Relaxed structures from a DFT study of Al on Si's site next to Ge on Si's site in SiO2 (P3221)

They can include metastable forms, forms that only their symmetry keeps from distorting, and reference structures, such as a clean host or a free molecule. Many lattices were held, and may come from another functional. Learned potentials proposed many of the starting structures, and made any amorphous part.

A supercell with the defect (1 Al, 1 Ge, 48 O and 22 Si atoms, charge -1), relaxed in r2SCAN:
72
Lattice="0 -8.5203 -5.416 0 8.5203 -5.416 9.8384 0 -5.416" pbc="T T T"
O 8.226 0.616 -13.777
O 6.303 -1.119 -13.303
O 8.799 3.088 -13.209
Si 9.693 -4.297 -12.605
Si 7.253 0.009 -12.649
Si 9.722 4.259 -12.618
O 8.741 -3.149 -11.996
O 6.328 1.143 -11.973
O 8.779 5.412 -11.996
O 8.155 -0.652 -11.478
O 5.709 3.653 -11.504
O 3.173 -0.584 -11.416
Si 3.718 -2.001 -10.864
Si 8.658 -2.035 -10.827
Si 6.256 2.29 -10.84
Si 8.685 6.52 -10.82
O 5.199 -1.799 -10.259
O 7.856 -5.996 -10.214
O 2.828 2.497 -10.233
O 7.716 2.566 -10.208
O 2.764 -2.533 -9.667
O 7.648 -2.546 -9.676
O 5.269 1.798 -9.66
O 7.672 5.991 -9.673
O 0.429 1.762 -9.545
Si 6.163 -2.345 -9.076
Si 8.71 1.991 -9.064
Si 8.747 -6.512 -9.016
Si 1.317 -2.279 -9.002
Si 3.805 2.029 -9.025
Si 6.214 6.277 -9.043
O 5.606 -3.729 -8.461
O 8.207 0.551 -8.544
O 3.275 0.633 -8.41
O 5.637 4.913 -8.426
O 0.806 -3.654 -8.333
O 6.18 -1.29 -7.858
O 1.403 -1.13 -7.867
O 8.792 3.068 -7.858
O 3.812 3.154 -7.871
O 3.716 -5.423 -7.775
Si 4.717 -4.287 -7.229
Si 2.337 0.029 -7.244
Ge 7.145 0.027 -7.25
Si 4.726 4.325 -7.211
O 6.127 1.263 -6.712
O 3.71 5.493 -6.694
O 3.828 -3.107 -6.574
O 1.411 1.182 -6.603
O 1.31 -7.376 -6.548
O 3.252 -0.593 -6.071
O 0.784 -4.881 -6.004
O 8.196 -0.589 -5.991
O 0.852 3.689 -6.037
O 5.617 3.864 -5.992
Si 1.331 -6.263 -5.372
Si 3.77 -1.973 -5.426
Si 1.364 2.286 -5.42
Al 6.231 2.37 -5.37
O 0.277 -1.787 -4.763
O 5.232 -1.721 -4.801
O 2.809 2.493 -4.757
O 0.303 6.727 -4.741
O 2.759 -2.452 -4.257
O 0.336 1.779 -4.285
O 5.259 1.772 -4.063
Si 1.298 -2.258 -3.602
Si 3.784 1.984 -3.554
O 0.802 -3.657 -2.974
O 3.174 0.607 -2.948
O 1.329 -1.153 -2.421
Si 2.252 0.006 -1.777

A supercell with the defect (1 Al, 1 Ge, 48 O and 22 Si atoms, charge -1), relaxed in HSE06:
72
Lattice="0 -8.5203 -5.416 0 8.5203 -5.416 9.8384 0 -5.416" pbc="T T T"
O 8.227 0.628 -13.769
O 6.314 -1.112 -13.309
O 8.81 3.094 -13.215
Si 9.701 -4.297 -12.605
Si 7.261 0.007 -12.647
Si 9.731 4.258 -12.617
O 8.749 -3.16 -11.986
O 6.338 1.13 -11.959
O 8.788 5.4 -11.985
O 8.165 -0.665 -11.49
O 5.713 3.638 -11.514
O 3.179 -0.593 -11.426
Si 3.713 -2.006 -10.865
Si 8.656 -2.042 -10.828
Si 6.254 2.282 -10.838
Si 8.679 6.513 -10.821
O 7.847 -5.993 -10.203
O 5.185 -1.802 -10.248
O 2.817 2.497 -10.223
O 7.704 2.566 -10.197
O 2.747 -2.531 -9.68
O 7.636 -2.545 -9.688
O 5.258 1.797 -9.667
O 7.656 5.991 -9.686
O 0.419 1.762 -9.554
Si 6.16 -2.339 -9.077
Si 8.707 1.995 -9.064
Si 8.745 -6.506 -9.015
Si 1.311 -2.272 -9.003
Si 3.801 2.034 -9.025
Si 6.209 6.284 -9.042
O 5.613 -3.718 -8.45
O 8.209 0.564 -8.532
O 3.278 0.643 -8.402
O 5.638 4.925 -8.418
O 0.809 -3.64 -8.323
O 6.193 -1.275 -7.873
O 1.409 -1.121 -7.878
O 8.804 3.075 -7.868
O 3.819 3.162 -7.881
O 3.723 -5.413 -7.784
Ge 7.152 0.026 -7.252
Si 4.725 -4.287 -7.229
Si 2.342 0.029 -7.245
Si 4.731 4.325 -7.211
O 6.142 1.25 -6.701
O 3.716 5.485 -6.687
O 3.841 -3.115 -6.563
O 1.419 1.174 -6.595
O 1.318 -7.386 -6.538
O 3.254 -0.605 -6.082
O 0.788 -4.893 -6.013
O 8.196 -0.606 -6.009
O 0.86 3.678 -6.046
O 5.62 3.853 -6
Si 1.328 -6.269 -5.371
Si 3.767 -1.977 -5.425
Si 1.362 2.28 -5.421
Al 6.229 2.365 -5.371
O 0.264 -1.789 -4.752
O 5.217 -1.715 -4.786
O 2.797 2.491 -4.747
O 0.285 6.728 -4.728
O 2.745 -2.453 -4.269
O 0.323 1.778 -4.299
O 5.249 1.774 -4.071
Si 1.295 -2.253 -3.603
Si 3.781 1.991 -3.553
O 0.806 -3.645 -2.964
O 3.177 0.619 -2.938
O 1.339 -1.145 -2.431
Si 2.259 0.006 -1.777

A supercell with the defect (1 Al, 1 Ge, 48 O and 22 Si atoms, charge -1), relaxed in PBEsol:
72
Lattice="0 -8.5203 -5.416 0 8.5203 -5.416 9.8384 0 -5.416" pbc="T T T"
O 8.219 0.597 -13.802
O 6.285 -1.134 -13.284
O 8.784 3.071 -13.192
Si 7.246 0.01 -12.653
Si 9.685 -4.298 -12.604
Si 9.713 4.258 -12.616
O 8.724 -3.137 -12.011
O 6.313 1.156 -11.99
O 8.759 5.427 -12.017
O 8.158 -0.629 -11.467
O 5.711 3.675 -11.485
O 3.173 -0.562 -11.401
Si 3.722 -1.992 -10.863
Si 8.662 -2.026 -10.827
Si 6.261 2.295 -10.837
Si 8.684 6.529 -10.824
O 5.216 -1.782 -10.267
O 7.875 -5.977 -10.233
O 2.846 2.507 -10.245
O 7.734 2.573 -10.218
O 2.78 -2.54 -9.653
O 7.665 -2.548 -9.659
O 7.689 5.981 -9.659
O 5.286 1.786 -9.643
O 0.446 1.753 -9.533
Si 6.167 -2.345 -9.072
Si 8.712 1.979 -9.057
Si 8.75 -6.515 -9.021
Si 1.316 -2.284 -9.004
Si 3.808 2.022 -9.021
Si 6.216 6.269 -9.043
O 8.204 0.524 -8.557
O 5.608 -3.746 -8.474
O 0.797 -3.674 -8.354
O 3.271 0.611 -8.423
O 5.631 4.89 -8.445
O 1.381 -1.143 -7.85
O 3.795 3.141 -7.85
O 3.71 -5.44 -7.762
O 6.165 -1.3 -7.834
O 8.775 3.049 -7.835
Si 4.714 -4.288 -7.229
Si 2.325 0.029 -7.242
Ge 7.135 0.03 -7.249
Si 4.72 4.326 -7.208
O 6.116 1.282 -6.733
O 3.697 5.507 -6.708
O 1.298 -7.36 -6.567
O 3.81 -3.098 -6.591
O 1.391 1.195 -6.617
O 3.245 -0.575 -6.052
O 0.788 -4.858 -5.989
O 8.187 -0.564 -5.975
O 0.844 3.709 -6.015
O 5.618 3.886 -5.975
Si 1.336 -6.256 -5.372
Si 3.773 -1.969 -5.426
Si 1.366 2.293 -5.416
Al 6.239 2.379 -5.374
O 0.297 -1.778 -4.779
O 5.25 -1.71 -4.818
O 2.828 2.503 -4.772
O 0.318 6.74 -4.762
O 0.355 1.766 -4.262
O 2.778 -2.465 -4.239
O 5.282 1.758 -4.057
Si 1.303 -2.265 -3.601
Si 3.794 1.975 -3.558
O 0.801 -3.678 -2.987
O 3.174 0.585 -2.97
O 1.313 -1.165 -2.404
Si 2.248 0.007 -1.78

A supercell with the defect (1 Al, 1 Ge, 48 O and 22 Si atoms, charge -1), relaxed in RPBE:
72
Lattice="0 -8.5203 -5.416 0 8.5203 -5.416 9.8384 0 -5.416" pbc="T T T"
O 8.212 0.582 -13.813
O 6.269 -1.147 -13.269
O 8.763 3.066 -13.182
Si 7.234 0.009 -12.651
Si 9.678 -4.296 -12.608
Si 9.699 4.26 -12.618
O 8.715 -3.121 -12.029
O 6.29 1.162 -12
O 8.74 5.437 -12.027
O 8.157 -0.608 -11.454
O 5.711 3.693 -11.477
O 3.178 -0.544 -11.393
Si 3.734 -1.98 -10.862
Si 8.669 -2.016 -10.83
Si 6.259 2.301 -10.838
Si 8.692 6.535 -10.819
O 5.237 -1.763 -10.275
O 2.851 2.517 -10.251
O 7.884 -5.969 -10.241
O 7.745 2.577 -10.23
O 7.686 -2.556 -9.649
O 2.803 -2.542 -9.64
O 5.293 1.781 -9.634
O 7.709 5.974 -9.641
O 0.452 1.744 -9.525
Si 6.176 -2.351 -9.072
Si 8.715 1.976 -9.057
Si 8.747 -6.521 -9.021
Si 1.326 -2.292 -9.004
Si 3.805 2.019 -9.018
Si 6.222 6.261 -9.042
O 8.211 0.511 -8.566
O 5.612 -3.763 -8.488
O 5.633 4.87 -8.461
O 0.801 -3.694 -8.369
O 3.267 0.597 -8.429
O 3.7 -5.446 -7.757
O 6.156 -1.317 -7.818
O 1.368 -1.155 -7.834
O 8.752 3.048 -7.826
O 3.777 3.136 -7.838
Si 4.709 -4.286 -7.233
Si 2.316 0.027 -7.237
Ge 7.131 0.03 -7.243
Si 4.716 4.326 -7.209
O 6.094 1.283 -6.738
O 3.695 5.519 -6.714
O 1.282 -7.354 -6.576
O 3.797 -3.089 -6.606
O 1.372 1.198 -6.621
O 0.784 -4.842 -5.981
O 3.244 -0.559 -6.035
O 8.197 -0.544 -5.952
O 0.839 3.724 -6.009
O 5.625 3.899 -5.973
Si 1.334 -6.25 -5.372
Si 3.778 -1.965 -5.425
Si 1.368 2.3 -5.416
Al 6.239 2.382 -5.374
O 0.316 -1.765 -4.796
O 5.267 -1.706 -4.828
O 2.843 2.514 -4.788
O 0.341 6.744 -4.775
O 2.793 -2.478 -4.229
O 0.371 1.767 -4.245
O 5.29 1.742 -4.05
Si 1.306 -2.271 -3.603
Si 3.796 1.969 -3.561
O 0.792 -3.692 -3.002
O 3.169 0.57 -2.984
O 1.3 -1.175 -2.394
Si 2.24 0.007 -1.78
